Relaxed point defects in Ge2CdLi4Se6Te (Cc)

Each is one defect in a periodic cell, named by the atoms that it adds and removes. Nearby atoms may have rearranged, and its site needn't be the most stable one. Unless it was free, the lattice is the bulk crystal's, which may come from another functional.

Li in place of one Te atom (Cd4Ge8Li17Se24Te3, charge -3), relaxed in r2SCAN:
56
Lattice="-9.0246 3.6223 -0.044 0.5911 0 -10.8168 -9.0246 -10.8668 -0.044" pbc="T T T"
Ge -8.515 -9.464 -10.845
Se -5.234 -6.21 -10.508
Ge -8.491 -2.392 -10.517
Ge -4.888 -1.479 -10.393
Se -5.172 1.078 -10.26
Ge -13.697 -4.819 -10.196
Se -10.464 -8.442 -9.957
Se -10.471 -1.374 -9.783
Se -15.741 -5.842 -9.248
Li -9.952 -6.088 -9.107
Li -10.082 1.057 -9.122
Se -6.977 -2.517 -8.665
Li -6.348 2.507 -8.554
Se -12.177 -5.133 -8.435
Li -6.146 -5.043 -8.267
Se -3.213 -1.535 -8.345
Cd -2.307 0.865 -7.926
Li -5.501 -0.186 -7.771
Se -8.143 1.011 -7.386
Se -8.285 -5.983 -7.332
Cd -10.856 -2.939 -7.335
Li -7.15 -8.093 -6.863
Se -13.432 -8.608 -6.751
Se -4.11 -5.014 -6.602
Li -8.021 -1.465 -6.577
Li -12.759 -6.075 -6.126
Li -3.682 -2.557 -6.068
Te -9.237 -9.782 -6.019
Ge -9.105 -4.407 -5.654
Ge -8.745 2.243 -5.491
Se -14.542 -4.68 -5.052
Se -5.715 -1.116 -5.143
Se -10.746 -6.068 -4.665
Ge -5.079 1.119 -4.741
Ge -4.881 -6.048 -4.605
Se -10.604 1.177 -4.528
Se -6.783 -4.901 -3.873
Li -10.273 -8.364 -3.844
Se -6.965 2.325 -3.784
Li -15.49 -5.856 -3.052
Se -12.079 -2.392 -3.064
Li -6.237 -2.584 -2.95
Se -3.455 1.438 -3.017
Li -10.415 -0.583 -2.689
Cd -11.507 -4.873 -2.473
Cd -2.515 -0.952 -2.429
Se -8.513 -8.392 -2.008
Li -7.37 -6.105 -1.698
Se -4.165 -2.72 -1.552
Se -8.219 -1.301 -1.648
Se -13.684 -6.074 -1.312
Li -7.377 1.065 -1.316
Li -12.855 -1.496 -0.82
Li -13.087 -8.487 -0.702
Te -9.49 -4.827 -0.472
Te -9.543 2.532 -0.468

Li in place of one Te atom (Cd4Ge8Li17Se24Te3, charge +2, atomic moments summing to 0.6 μB), loosely relaxed in r2SCAN:
56
Lattice="-9.0246 3.6223 -0.044 0.5911 0 -10.8168 -9.0246 -10.8668 -0.044" pbc="T T T"
Ge -8.356 -2.352 -10.682
Se -5.155 0.958 -10.372
Se -4.997 -6.311 -10.291
Ge -13.671 -5.032 -10.204
Ge -4.591 -1.266 -10.079
Se -10.37 -8.55 -9.942
Se -10.187 -1.207 -9.636
Li -9.852 1.388 -9.431
Se -15.672 -6.024 -9.308
Li -9.853 -6.256 -9.089
Se -6.48 -2.454 -9.101
Li -6.202 2.303 -8.455
Se -12.108 -5.349 -8.45
Cd -11.941 -2.772 -8.408
Se -2.99 -1.538 -8.316
Li -5.927 -4.953 -8.207
Cd -2.23 0.971 -7.748
Se -8.114 -5.755 -7.379
Se -8.258 1.208 -7.393
Li -7.092 -8.099 -7.201
Li -6.787 -0.767 -7.178
Li -10.514 -0.1 -7.008
Se -13.363 -8.578 -6.724
Se -3.975 -4.82 -6.494
Li -12.721 -6.158 -6.084
Li -3.807 -2.216 -5.988
Te -9.185 -9.635 -5.903
Ge -8.716 2.39 -5.416
Se -14.543 -4.589 -5.174
Ge -8.389 -6.169 -5.112
Se -5.734 -1.051 -4.973
Ge -5.035 1.167 -4.732
Ge -4.794 -6.072 -4.6
Se -10.675 -5.762 -4.566
Se -10.639 1.223 -4.6
Se -6.723 -4.873 -3.779
Se -6.897 2.409 -3.8
Li -10.351 -8.226 -3.717
Li -10.182 -0.987 -3.452
Li -15.512 -5.795 -3.104
Se -3.426 1.397 -3.015
Se -12.209 -2.301 -2.925
Li -6.392 -2.314 -2.843
Cd -2.618 -1.023 -2.394
Cd -11.454 -4.77 -2.228
Se -8.435 -8.193 -1.963
Se -8.374 -1.2 -1.799
Li -7.245 1.017 -1.56
Li -7.166 -6.045 -1.486
Se -13.634 -6.125 -1.358
Se -4.502 -2.513 -1.151
Te -9.392 2.557 -0.774
Li -12.953 -8.555 -0.73
Li -12.728 -1.284 -0.631
Te -9.381 -4.808 -0.374
Ge -9.039 -9.478 -0.126

Li in place of one Te atom (Cd4Ge8Li17Se24Te3, charge -2, atomic moments summing to 0.5 μB), loosely relaxed in r2SCAN:
56
Lattice="-9.0246 3.6223 -0.044 0.5911 0 -10.8168 -9.0246 -10.8668 -0.044" pbc="T T T"
Ge -8.486 -9.451 -10.857
Se -5.217 -6.199 -10.494
Ge -8.455 -2.42 -10.499
Ge -4.896 -1.475 -10.397
Ge -13.713 -4.807 -10.194
Se -5.146 1.08 -10.243
Se -10.441 -8.474 -9.967
Se -10.436 -1.403 -9.716
Li -9.961 -6.124 -9.167
Se -15.725 -5.831 -9.224
Li -10.068 1.071 -9.099
Se -6.95 -2.52 -8.643
Li -6.338 2.512 -8.544
Se -12.184 -5.195 -8.435
Se -3.231 -1.561 -8.356
Li -6.131 -5.032 -8.302
Cd -2.317 0.831 -7.935
Li -5.481 -0.168 -7.756
Cd -11.001 -2.935 -7.456
Se -8.271 -6.007 -7.395
Se -8.117 1.027 -7.381
Li -7.181 -8.135 -6.867
Se -13.421 -8.622 -6.739
Se -4.107 -5.019 -6.604
Li -7.949 -1.413 -6.564
Li -12.775 -6.09 -6.094
Li -3.654 -2.538 -6.063
Te -9.257 -9.795 -6.039
Ge -9.087 -4.494 -5.717
Ge -8.738 2.249 -5.488
Se -5.685 -1.109 -5.13
Se -14.575 -4.669 -5.039
Se -10.71 -6.063 -4.651
Ge -5.077 1.124 -4.734
Ge -4.935 -6.044 -4.626
Se -10.598 1.178 -4.53
Li -10.263 -8.398 -3.853
Se -6.855 -4.829 -3.934
Se -6.958 2.313 -3.781
Se -12.174 -2.378 -3.061
Li -15.495 -5.88 -3.029
Se -3.454 1.439 -3.022
Li -6.218 -2.534 -2.923
Li -10.462 -0.556 -2.665
Cd -11.532 -4.84 -2.481
Cd -2.511 -0.951 -2.428
Se -8.499 -8.367 -2.011
Li -7.367 -6.084 -1.703
Se -8.244 -1.29 -1.622
Se -4.136 -2.725 -1.534
Se -13.667 -6.068 -1.279
Li -7.374 1.077 -1.294
Li -12.838 -1.478 -0.768
Li -13.072 -8.502 -0.707
Te -9.51 -4.828 -0.499
Te -9.541 2.548 -0.466

Li in place of one Ge atom (Cd4Ge7Li17Se24Te4, charge -3), relaxed in r2SCAN:
56
Lattice="-9.0246 3.6223 -0.044 0.5911 0 -10.8168 -9.0246 -10.8668 -0.044" pbc="T T T"
Li -8.457 -9.239 -10.684
Se -5.39 0.909 -10.459
Se -5.094 -6.169 -10.358
Ge -4.655 -1.26 -10.12
Ge -13.659 -4.821 -10.02
Se -10.249 -1.203 -9.95
Se -10.662 -8.441 -9.885
Li -9.797 1.265 -9.398
Li -9.884 -6.268 -9.207
Se -6.55 -2.484 -9.207
Se -15.459 -5.949 -9.073
Se -11.869 -4.97 -8.445
Li -6.033 -4.949 -8.369
Se -3.019 -1.527 -8.415
Li -6.098 2.394 -8.415
Cd -11.2 -2.525 -7.864
Cd -2.261 1.009 -7.86
Se -8.058 -6.076 -7.388
Se -8.133 1.183 -7.391
Li -7.034 -1.043 -7.055
Li -7.09 -8.367 -6.929
Se -13.308 -8.504 -6.624
Se -4.195 -4.824 -6.59
Li -12.698 -5.993 -6.295
Li -3.579 -2.331 -6.075
Te -9.254 -9.783 -5.877
Te -9.127 -2.466 -5.928
Ge -8.714 -4.957 -5.47
Ge -8.734 2.247 -5.414
Se -5.491 -1.054 -5.061
Se -14.498 -4.692 -5.036
Ge -4.904 -6.084 -4.717
Ge -4.977 1.193 -4.671
Se -10.688 -5.951 -4.64
Se -10.654 1.212 -4.484
Se -6.805 -4.832 -3.867
Li -10.242 -8.307 -3.71
Li -10.202 -1.172 -3.729
Se -6.936 2.297 -3.748
Se -12.459 -9.393 -2.952
Li -6.298 -2.302 -2.996
Se -12.359 -2.242 -2.983
Li -15.758 -5.618 -2.856
Cd -11.556 -4.769 -2.35
Cd -2.383 -0.927 -2.211
Se -8.403 -1.44 -2.021
Se -8.653 -7.948 -1.931
Li -7.016 -6.22 -1.679
Li -7.654 0.864 -1.552
Se -13.715 -5.94 -1.251
Se -4.507 -2.432 -1.222
Te -9.303 -5.085 -0.665
Li -12.866 -1.231 -0.658
Li -13.143 -8.436 -0.599
Te -9.285 2.644 -0.562
Ge -9.054 -2.534 -0.049

Li in place of one Ge atom (Cd4Ge7Li17Se24Te4, charge -2, atomic moments summing to 0.6 μB), loosely relaxed in r2SCAN:
56
Lattice="-9.0246 3.6223 -0.044 0.5911 0 -10.8168 -9.0246 -10.8668 -0.044" pbc="T T T"
Ge -8.391 -2.336 -10.858
Li -8.377 -9.089 -10.466
Se -5.213 -6.248 -10.447
Se -5.361 0.976 -10.45
Ge -4.659 -1.208 -10.155
Ge -13.658 -4.859 -10.032
Se -10.24 -1.146 -9.954
Se -10.598 -8.352 -9.915
Li -9.778 1.401 -9.385
Se -6.553 -2.434 -9.206
Li -9.926 -6.182 -9.12
Se -15.428 -6.015 -9.055
Li -6.082 -5.032 -8.403
Se -11.911 -4.914 -8.406
Se -3.032 -1.491 -8.447
Li -6.081 2.371 -8.37
Cd -2.275 1.06 -7.924
Cd -11.213 -2.483 -7.829
Se -8.133 1.169 -7.418
Se -8.083 -6.121 -7.336
Li -7.07 -1.051 -7.018
Li -7.039 -8.389 -6.926
Se -13.287 -8.495 -6.637
Se -4.263 -4.799 -6.599
Li -12.579 -6.015 -6.221
Li -3.594 -2.331 -6.094
Te -9.249 -9.769 -5.974
Te -9.143 -2.515 -5.897
Ge -8.75 2.281 -5.468
Ge -8.708 -5.001 -5.411
Se -14.418 -4.691 -5.06
Se -5.506 -1.068 -5.061
Ge -4.921 -6.069 -4.707
Ge -4.961 1.176 -4.702
Se -10.631 -6.02 -4.49
Se -10.649 1.216 -4.518
Se -6.917 2.317 -3.822
Li -10.216 -8.454 -3.728
Se -6.871 -4.966 -3.748
Li -10.19 -1.154 -3.746
Se -12.465 -9.404 -2.968
Li -15.482 -5.857 -3.007
Li -6.353 -2.341 -3.003
Se -12.363 -2.163 -2.997
Cd -11.608 -4.657 -2.36
Cd -2.451 -0.954 -2.31
Se -8.541 -8.691 -2.008
Se -8.376 -1.267 -2.007
Li -7.425 -6.518 -1.566
Li -7.526 1.058 -1.596
Se -13.63 -5.978 -1.23
Se -4.517 -2.422 -1.231
Li -12.944 -1.257 -0.66
Te -9.295 2.884 -0.711
Li -13.077 -8.437 -0.608
Te -9.468 -4.807 -0.518

Cd in place of one Se atom (Cd5Ge8Li16Se23Te4, charge +2), loosely relaxed in r2SCAN:
56
Lattice="-9.0246 3.6223 -0.044 0.5911 0 -10.8168 -9.0246 -10.8668 -0.044" pbc="T T T"
Ge -8.504 -9.357 -10.745
Se -5.13 1.098 -10.505
Se -5.159 -6.021 -10.415
Li -10.748 -5.894 -10.218
Ge -4.652 -1.148 -10.189
Ge -13.719 -4.616 -10.05
Se -10.356 -1.123 -9.891
Se -10.363 -8.308 -9.769
Se -6.621 -2.174 -9.248
Li -9.932 1.266 -9.18
Se -15.723 -5.649 -9.04
Li -6.07 -4.643 -8.518
Li -6.034 2.242 -8.529
Se -12.114 -5.018 -8.378
Se -3.119 -1.443 -8.398
Cd -2.417 1.011 -7.875
Cd -11.22 -2.589 -7.831
Se -8.12 1.39 -7.397
Li -7.172 -0.923 -7.026
Cd -7.569 -7.669 -6.722
Se -4.288 -4.856 -6.675
Se -13.34 -8.349 -6.647
Li -15.557 -6.993 -6.267
Te -8.99 -2.888 -6.187
Li -12.521 -5.927 -6.06
Li -3.693 -2.371 -6.065
Te -9.451 -9.689 -5.824
Ge -8.564 -5.382 -5.55
Ge -8.852 2.299 -5.407
Se -14.527 -4.637 -5.065
Se -5.597 -0.972 -5.081
Ge -4.907 -5.961 -4.694
Ge -4.992 1.217 -4.716
Se -10.592 -6.109 -4.477
Se -10.653 1.158 -4.487
Li -10.002 -1.367 -3.991
Se -6.909 2.535 -3.878
Se -6.844 -4.881 -3.808
Li -10.273 -8.391 -3.524
Se -12.272 -2.11 -3.096
Li -6.5 -2.154 -2.975
Se -3.455 1.448 -2.943
Li -15.436 -5.775 -2.849
Cd -11.445 -4.539 -2.497
Cd -2.565 -1.002 -2.333
Se -8.489 -0.934 -1.99
Se -8.43 -8.241 -1.842
Li -7.253 -6.081 -1.564
Li -7.35 1.236 -1.569
Se -4.6 -2.395 -1.26
Se -13.556 -5.889 -1.108
Li -12.851 -1.182 -0.761
Li -12.897 -8.42 -0.682
Te -9.345 -4.59 -0.614
Te -9.467 2.66 -0.485
Ge -9.049 -2.099 -0.068

Cd in place of one Se atom (Cd5Ge8Li16Se23Te4, charge +4), loosely relaxed in r2SCAN:
56
Lattice="-9.0246 3.6223 -0.044 0.5911 0 -10.8168 -9.0246 -10.8668 -0.044" pbc="T T T"
Ge -8.39 -9.521 -10.78
Ge -8.424 -2.281 -10.787
Se -4.992 -6.382 -10.516
Se -5.147 0.982 -10.376
Ge -13.616 -4.999 -10.177
Ge -4.718 -1.256 -10.075
Se -10.268 -8.418 -9.865
Se -10.274 -1.295 -9.747
Se -15.57 -6.057 -9.215
Li -9.693 -6.105 -9.164
Li -9.791 1.109 -9.181
Se -6.613 -2.384 -9.12
Li -6.243 -4.965 -8.788
Se -12.005 -5.34 -8.468
Se -2.958 -1.477 -8.45
Li -6.145 2.198 -8.37
Cd -11.339 -2.893 -7.907
Cd -2.298 1.04 -7.901
Se -8.139 1.032 -7.315
Se -7.905 -6.182 -6.985
Se -4.361 -4.937 -6.936
Li -7.272 -1.237 -6.886
Li -6.921 -8.708 -6.785
Se -13.322 -8.524 -6.625
Li -12.668 -6.041 -6.139
Cd -3.758 -2.498 -6.131
Te -9.236 -9.849 -5.93
Te -9.459 -2.576 -5.844
Ge -5.877 -6.1 -5.568
Ge -8.742 2.169 -5.431
Ge -8.915 -4.94 -5.162
Se -14.297 -4.551 -4.898
Se -5.649 -1.073 -4.946
Li -2.513 0.014 -4.926
Ge -5.097 1.214 -4.69
Se -10.716 -6.229 -4.451
Se -10.746 1.253 -4.38
Se -6.907 -4.848 -3.794
Li -10.135 -8.552 -3.661
Li -10.228 -1.162 -3.654
Se -6.992 2.298 -3.731
Li -15.595 -5.888 -3.079
Se -3.412 1.374 -2.985
Li -6.525 -2.271 -2.851
Cd -11.309 -5.49 -1.982
Cd -2.694 -1.02 -2.016
Se -8.466 -8.316 -1.875
Se -8.51 -1.104 -1.895
Li -7.039 -6.341 -1.671
Li -7.342 1.031 -1.454
Se -13.689 -6.254 -1.292
Se -4.668 -2.536 -1.146
Li -12.875 -8.61 -0.623
Te -9.142 -4.804 -0.464
Te -9.441 2.517 -0.509
Li -12.82 -1.18 -0.405

Cd in place of one Se atom (Cd5Ge8Li16Se23Te4, charge -2), loosely relaxed in r2SCAN:
56
Lattice="-9.0246 3.6223 -0.044 0.5911 0 -10.8168 -9.0246 -10.8668 -0.044" pbc="T T T"
Ge -8.445 -2.238 -10.769
Se -5.33 -6.032 -10.604
Se -5.185 1.118 -10.35
Li -10.865 -6.121 -10.305
Se -10.441 -8.586 -10.063
Ge -4.663 -1.121 -10.082
Ge -13.637 -4.63 -9.919
Se -10.402 -1.303 -9.828
Se -15.715 -6.018 -9.344
Se -6.622 -2.226 -9.101
Li -9.907 1.103 -9.089
Li -5.886 -4.706 -8.642
Se -3.08 -1.456 -8.348
Li -6.213 2.379 -8.283
Se -11.483 -5.308 -8.091
Cd -2.334 1.032 -7.779
Cd -11.062 -2.754 -7.613
Cd -9.557 -6.85 -7.295
Se -8.208 1.279 -7.309
Li -6.877 -8.473 -7.074
Li -7.155 -0.872 -6.888
Se -4.271 -5.005 -6.672
Se -13.295 -8.406 -6.604
Te -9.193 -9.351 -6.127
Li -3.713 -2.504 -6.076
Li -12.472 -6.005 -5.871
Te -9.032 -2.479 -5.768
Ge -8.505 -5.038 -5.507
Ge -8.888 2.394 -5.277
Se -14.51 -4.662 -5.038
Se -5.481 -1.025 -5.038
Ge -4.922 -6.052 -4.638
Ge -4.884 1.194 -4.638
Se -10.847 0.995 -4.515
Se -10.477 -5.942 -4.299
Li -10.131 -8.35 -3.78
Se -6.765 -4.855 -3.682
Li -10.16 -1.199 -3.669
Se -6.717 2.328 -3.667
Li -6.43 -2.252 -2.99
Se -12.339 -2.143 -2.968
Se -3.165 1.333 -3.007
Li -15.26 -6.05 -2.943
Cd -11.563 -4.563 -2.352
Cd -2.551 -1.176 -2.435
Se -8.373 -8.605 -2.021
Se -8.406 -1.1 -1.869
Li -7.457 -6.302 -1.666
Li -7.326 1.127 -1.501
Se -4.64 -2.363 -1.163
Se -13.462 -5.975 -1.144
Li -13.021 -8.526 -0.907
Li -3.974 -4.81 -0.653
Te -9.391 -4.707 -0.505
Te -9.554 2.363 -0.538
Ge -9.078 -9.656 -0.066

Cd in place of one Se atom (Cd5Ge8Li16Se23Te4, charge +3, atomic moments summing to 0.6 μB), loosely relaxed in r2SCAN:
56
Lattice="-9.0246 3.6223 -0.044 0.5911 0 -10.8168 -9.0246 -10.8668 -0.044" pbc="T T T"
Ge -8.393 -9.532 -10.796
Ge -8.414 -2.289 -10.785
Se -5.045 -6.395 -10.559
Se -5.166 0.995 -10.397
Ge -13.628 -4.991 -10.169
Ge -4.717 -1.241 -10.083
Se -10.257 -8.383 -9.9
Se -10.259 -1.298 -9.745
Se -15.59 -6.056 -9.215
Li -9.793 1.092 -9.156
Se -6.596 -2.387 -9.117
Li -9.696 -6.088 -9.03
Li -6.256 -5.021 -8.749
Se -12.032 -5.325 -8.455
Se -2.928 -1.404 -8.483
Li -6.121 2.237 -8.38
Cd -11.3 -9.764 -7.952
Cd -11.288 -2.894 -7.863
Se -8.096 1.048 -7.326
Se -7.979 -6.178 -7.051
Se -4.289 -4.95 -7.054
Li -7.281 -1.25 -6.873
Li -6.96 -8.606 -6.812
Se -13.306 -8.499 -6.631
Cd -3.688 -2.568 -6.204
Li -12.658 -6.027 -6.11
Te -9.237 -9.845 -5.93
Te -9.445 -2.566 -5.8
Ge -5.852 -6.097 -5.522
Ge -8.721 2.173 -5.439
Ge -8.843 -4.949 -5.145
Se -5.568 -1.092 -4.992
Se -14.337 -4.662 -4.933
Li -2.52 -0.025 -4.944
Ge -5.079 1.202 -4.715
Se -10.72 -6.169 -4.427
Se -10.719 1.237 -4.399
Li -10.174 -8.499 -3.691
Se -6.974 2.277 -3.739
Se -6.962 -4.782 -3.647
Li -10.256 -1.19 -3.633
Li -15.526 -5.907 -3.081
Se -3.404 1.353 -2.997
Li -6.555 -2.297 -2.917
Cd -11.306 -5.461 -1.973
Cd -2.693 -1.045 -2.037
Se -8.456 -8.399 -1.924
Se -8.51 -1.118 -1.899
Li -7.149 -6.348 -1.677
Li -7.373 1.027 -1.463
Se -13.678 -6.264 -1.267
Se -4.691 -2.525 -1.161
Li -12.872 -8.616 -0.634
Te -9.467 2.5 -0.493
Te -9.193 -4.818 -0.369
Li -12.875 -1.148 -0.309

Cd in place of one Te atom (Cd5Ge8Li16Se24Te3, charge +2), relaxed in r2SCAN:
56
Lattice="-9.0246 3.6223 -0.044 0.5911 0 -10.8168 -9.0246 -10.8668 -0.044" pbc="T T T"
Ge -8.537 -9.483 -10.852
Ge -8.475 -2.395 -10.802
Se -5.067 -6.31 -10.427
Ge -13.715 -5.005 -10.263
Se -5.266 0.979 -10.269
Ge -4.715 -1.271 -10.078
Se -10.421 -8.433 -9.892
Se -10.283 -1.254 -9.792
Se -15.715 -5.932 -9.273
Li -9.879 -6.074 -9.137
Se -6.642 -2.469 -9.115
Li -9.956 1.146 -9.004
Se -12.17 -5.309 -8.488
Li -6.04 -4.992 -8.419
Cd -11.977 -2.723 -8.425
Li -6.464 2.415 -8.373
Se -3.189 -1.485 -8.259
Cd -2.259 0.985 -7.803
Se -8.096 -5.884 -7.418
Li -5.431 -0.091 -7.411
Se -8.194 0.712 -7.148
Li -7.133 -8.151 -7
Se -13.453 -8.61 -6.667
Se -4.199 -4.868 -6.602
Cd -7.952 -1.918 -6.342
Li -12.688 -5.991 -6.09
Te -9.144 -9.949 -6.039
Li -3.594 -2.506 -5.955
Ge -8.594 -4.513 -5.589
Ge -8.768 2.106 -5.314
Se -14.595 -4.668 -5.106
Se -5.562 -1.166 -4.983
Ge -4.979 -6.078 -4.718
Se -10.533 -5.663 -4.708
Ge -5.046 1.142 -4.624
Se -10.683 1.131 -4.364
Li -10.189 -8.227 -3.937
Se -6.853 -4.847 -3.821
Se -6.954 2.27 -3.681
Li -10.256 -1.156 -3.473
Se -12.365 -9.45 -3.068
Li -15.564 -5.871 -3.06
Se -12.421 -2.227 -3.011
Li -6.405 -2.443 -2.862
Cd -11.599 -4.687 -2.47
Cd -2.588 -1.012 -2.256
Se -8.531 -8.35 -1.968
Se -8.371 -1.229 -1.876
Li -7.351 -6.146 -1.573
Se -13.657 -6.152 -1.381
Li -7.48 1.042 -1.387
Se -4.582 -2.483 -1.125
Li -13.001 -8.577 -0.71
Li -12.818 -1.289 -0.694
Te -9.537 -4.825 -0.543
Te -9.573 2.516 -0.4

Cd in place of one Te atom (Cd5Ge8Li16Se24Te3, charge -2), relaxed in r2SCAN:
56
Lattice="-9.0246 3.6223 -0.044 0.5911 0 -10.8168 -9.0246 -10.8668 -0.044" pbc="T T T"
Ge -8.427 -9.456 -10.763
Se -5.297 1.033 -10.462
Se -5.133 -6.145 -10.376
Ge -4.718 -1.21 -10.233
Ge -13.623 -4.758 -10.074
Se -10.361 -1.174 -10.126
Se -10.295 -8.36 -9.803
Se -6.666 -2.323 -9.282
Se -15.642 -5.828 -9.142
Li -10.053 1.165 -9.117
Li -9.796 -5.98 -9
Li -6.354 2.497 -8.48
Se -12.026 -5 -8.362
Se -3.246 -1.43 -8.357
Li -6.046 -4.954 -8.253
Cd -2.358 1.066 -7.757
Cd -10.888 -2.591 -7.726
Li -5.896 -0.126 -7.397
Se -8.25 1.113 -7.362
Se -8.11 -5.839 -7.19
Se -13.487 -8.559 -6.833
Li -7.197 -8.12 -6.813
Se -4.118 -5.058 -6.584
Cd -8.456 -2.294 -6.591
Li -12.651 -6.198 -6.167
Li -3.946 -2.595 -6.058
Te -9.286 -9.741 -5.911
Se -6.208 -1.665 -5.459
Ge -8.774 2.284 -5.408
Se -14.479 -4.832 -5.072
Ge -8.793 -4.709 -5.147
Ge -13.884 -2.605 -4.702
Ge -4.957 0.888 -4.667
Se -10.69 -6.171 -4.525
Se -1.755 -2.303 -4.46
Li -10.19 -1.051 -3.777
Se -6.965 2.318 -3.812
Li -10.199 -8.435 -3.617
Se -6.711 -5.158 -3.622
Li -6.394 -2.622 -3.146
Li -15.446 -6.008 -3.007
Se -12.173 -2.375 -3.049
Se -12.379 -9.221 -2.809
Cd -11.582 -4.902 -2.427
Cd -2.544 -0.779 -2.329
Se -8.299 -1.259 -2.117
Se -8.362 -8.403 -1.899
Li -7.517 1.082 -1.602
Li -7.344 -6.207 -1.423
Se -4.529 -2.395 -1.304
Se -13.653 -6.069 -1.141
Li -12.938 -1.307 -0.887
Li -12.909 -8.47 -0.525
Te -9.495 -4.769 -0.512
Te -9.55 2.564 -0.407
Ge -9.054 -2.273 -0.163

Cd in place of one Te atom (Cd5Ge8Li16Se24Te3, charge -4), loosely relaxed in r2SCAN:
56
Lattice="-9.0246 3.6223 -0.044 0.5911 0 -10.8168 -9.0246 -10.8668 -0.044" pbc="T T T"
Ge -8.307 -9.572 -10.793
Se -5.459 0.859 -10.566
Se -5.173 -6.233 -10.331
Ge -4.685 -1.299 -10.052
Ge -13.491 -4.786 -10.006
Se -10.171 -8.39 -9.901
Se -10.395 -1.148 -9.887
Se -15.514 -6.005 -9.164
Li -10.018 1.185 -9.202
Li -9.704 -5.955 -9.053
Se -6.332 -2.63 -9.031
Li -6.091 2.326 -8.532
Se -3.01 -1.253 -8.362
Se -11.845 -4.826 -8.314
Li -5.878 -5.05 -8.158
Cd -11.268 -9.632 -7.772
Cd -10.615 -2.332 -7.467
Se -8.22 1.419 -7.467
Li -7.127 -0.848 -7.442
Se -7.996 -6.022 -7.204
Li -7.048 -8.29 -6.859
Se -13.299 -8.224 -6.94
Se -4.079 -5.025 -6.374
Li -4.028 -2.476 -6.33
Li -12.454 -5.991 -6.15
Te -9.221 -9.572 -5.816
Cd -8.726 -2.198 -5.453
Ge -8.787 2.414 -5.429
Se -6.086 -1.533 -5.348
Ge -8.638 -4.859 -5.211
Se -14.405 -4.858 -5.02
Ge -4.873 0.958 -4.941
Ge -13.907 -2.627 -4.551
Se -1.897 -2.01 -4.617
Se -10.575 -6.149 -4.429
Li -10.829 -0.819 -4.139
Se -6.912 2.282 -3.908
Li -10.225 -8.443 -3.476
Se -6.757 -5.191 -3.512
Li -6.519 -2.525 -3.085
Li -15.258 -6.143 -2.964
Se -12.269 -2.395 -2.87
Se -12.482 -9.222 -2.805
Se -8.755 -1.304 -2.841
Cd -11.342 -4.838 -2.265
Cd -2.642 -0.772 -2.292
Se -8.225 -8.537 -1.94
Li -7.548 0.721 -1.931
Li -7.458 -6.266 -1.33
Se -4.582 -2.399 -1.249
Se -13.463 -6.102 -1.061
Li -12.918 -1.249 -0.647
Li -12.976 -8.589 -0.457
Te -9.492 2.466 -0.55
Te -9.355 -4.588 -0.411
Ge -8.855 -1.921 -0.234

Cd in place of one Te atom (Cd5Ge8Li16Se24Te3, charge +1, atomic moments summing to 0.6 μB), relaxed in r2SCAN:
56
Lattice="-9.0246 3.6223 -0.044 0.5911 0 -10.8168 -9.0246 -10.8668 -0.044" pbc="T T T"
Ge -8.517 -9.477 -10.836
Ge -8.46 -2.378 -10.756
Se -5.082 -6.276 -10.404
Se -5.209 1.006 -10.288
Ge -13.719 -4.969 -10.221
Ge -4.702 -1.294 -10.171
Se -10.411 -8.426 -9.898
Se -10.316 -1.215 -9.86
Se -15.716 -5.903 -9.231
Li -9.879 -6.071 -9.119
Se -6.673 -2.408 -9.046
Li -9.964 1.159 -8.986
Se -12.158 -5.25 -8.458
Li -6.139 -4.957 -8.37
Cd -11.978 -2.652 -8.413
Li -6.454 2.413 -8.42
Se -3.188 -1.484 -8.289
Cd -2.262 0.968 -7.815
Li -5.471 -0.106 -7.474
Se -8.164 -5.911 -7.351
Se -8.182 0.789 -7.187
Li -7.162 -8.135 -6.96
Se -13.454 -8.626 -6.695
Se -4.248 -4.848 -6.588
Cd -8.039 -1.993 -6.468
Li -12.717 -6.067 -6.087
Te -9.162 -9.889 -6.013
Li -3.598 -2.475 -5.962
Ge -8.724 -4.573 -5.482
Ge -8.742 2.152 -5.351
Se -14.579 -4.681 -5.107
Se -5.599 -1.145 -5.036
Ge -4.961 -6.092 -4.689
Se -10.637 -5.892 -4.629
Ge -5.028 1.128 -4.639
Se -10.649 1.156 -4.394
Li -10.189 -8.298 -3.872
Se -6.833 -4.892 -3.783
Se -6.931 2.286 -3.7
Li -10.179 -1.117 -3.469
Li -15.543 -5.898 -3.07
Se -12.372 -9.438 -3.047
Se -12.319 -2.28 -3.046
Li -6.365 -2.462 -2.914
Cd -11.604 -4.764 -2.469
Cd -2.539 -0.994 -2.293
Se -8.486 -8.358 -1.95
Se -8.311 -1.237 -1.836
Li -7.361 -6.129 -1.556
Li -7.449 1.068 -1.379
Se -13.68 -6.136 -1.333
Se -4.487 -2.504 -1.241
Li -12.832 -1.308 -0.778
Li -12.991 -8.555 -0.706
Te -9.543 -4.804 -0.522
Te -9.556 2.523 -0.39
